Relaxed crystal structures

MgNiTi4N6 (C2/m), relaxed in r2SCAN:
{"group": "C2/m", "cell": {"a": 31.033, "b": 3.013, "c": 5.231, "beta": 93}, "sites": [["Mg", "2a", 0, 0, 0], ["Mg", "2d", 0, 0.5, 0.5], ["Ni", "4i", 0.2499, 0, 0.6882], ["Ti", "4i", 0.0793, 0, 0.6887], ["Ti", "4i", 0.4199, 0, 0.8091], ["Ti", "4i", 0.1643, 0, 0.3884], ["Ti", "4i", 0.3378, 0, 0.1118], ["N", "4i", 0.0432, 0, 0.3475], ["N", "4i", 0.4567, 0, 0.1538], ["N", "4i", 0.1188, 0, 0.0374], ["N", "4i", 0.3813, 0, 0.4638], ["N", "4i", 0.1916, 0, 0.73], ["N", "4i", 0.308, 0, 0.7748]]}

Mg2NiTi5N8 (C2/m), relaxed in r2SCAN:
{"group": "C2/m", "cell": {"a": 41.011, "b": 3.012, "c": 5.225, "beta": 92.6}, "sites": [["Ti", "2a", 0, 0, 0], ["Ti", "2d", 0, 0.5, 0.5], ["Ni", "4i", 0.2501, 0, 0.6883], ["Mg", "4i", 0.0603, 0, 0.3553], ["Mg", "4i", 0.4397, 0, 0.1455], ["Ti", "4i", 0.1214, 0, 0.7107], ["Ti", "4i", 0.3793, 0, 0.7876], ["Ti", "4i", 0.1835, 0, 0.0614], ["Ti", "4i", 0.3149, 0, 0.4376], ["N", "4i", 0.0281, 0, 0.6767], ["N", "4i", 0.472, 0, 0.8234], ["N", "4i", 0.0937, 0, 0.034], ["N", "4i", 0.4064, 0, 0.4676], ["N", "4i", 0.1507, 0, 0.3879], ["N", "4i", 0.3493, 0, 0.1132], ["N", "4i", 0.2061, 0, 0.7418], ["N", "4i", 0.2942, 0, 0.7636]]}

NiSc2Ti3N6 (C2/m), relaxed in r2SCAN:
{"group": "C2/m", "cell": {"a": 31.345, "b": 3.073, "c": 5.333, "beta": 92.93}, "sites": [["Ti", "2a", 0, 0, 0], ["Ti", "2d", 0, 0.5, 0.5], ["Ni", "4i", 0.2501, 0, 0.6796], ["Sc", "4i", 0.0817, 0, 0.6908], ["Sc", "4i", 0.4183, 0, 0.8081], ["Ti", "4i", 0.1659, 0, 0.3865], ["Ti", "4i", 0.3353, 0, 0.1134], ["N", "4i", 0.0381, 0, 0.3448], ["N", "4i", 0.462, 0, 0.1552], ["N", "4i", 0.1219, 0, 0.0362], ["N", "4i", 0.3782, 0, 0.4633], ["N", "4i", 0.1925, 0, 0.7282], ["N", "4i", 0.3073, 0, 0.7766]]}

Mg2NiTi5N8 (C2/m), relaxed in r2SCAN:
{"group": "C2/m", "cell": {"a": 10.378, "b": 5.991, "c": 5.203, "beta": 109.45}, "sites": [["Ni", "2a", 0, 0, 0], ["Ti", "2b", 0, 0.5, 0], ["Mg", "4e", 0.25, 0.25, 0], ["Ti", "4h", 0, 0.2463, 0.5], ["Ti", "4i", 0.2475, 0, 0.4918], ["N", "4i", 0.8782, 0, 0.269], ["N", "4i", 0.3788, 0, 0.2575], ["N", "8j", 0.1249, 0.2549, 0.257]]}

Mg2NiTi5N8 (R-3m), relaxed in r2SCAN:
{"group": "R-3m", "cell": {"a": 2.998, "c": 59.004}, "sites": [["Ni", "3a", 0, 0, 0], ["Ti", "3b", 0, 0, 0.5], ["Mg", "6c", 0, 0, 0.1246], ["Ti", "6c", 0, 0, 0.2509], ["Ti", "6c", 0, 0, 0.3735], ["N", "6c", 0, 0, 0.0612], ["N", "6c", 0, 0, 0.1861], ["N", "6c", 0, 0, 0.3121], ["N", "6c", 0, 0, 0.435]]}
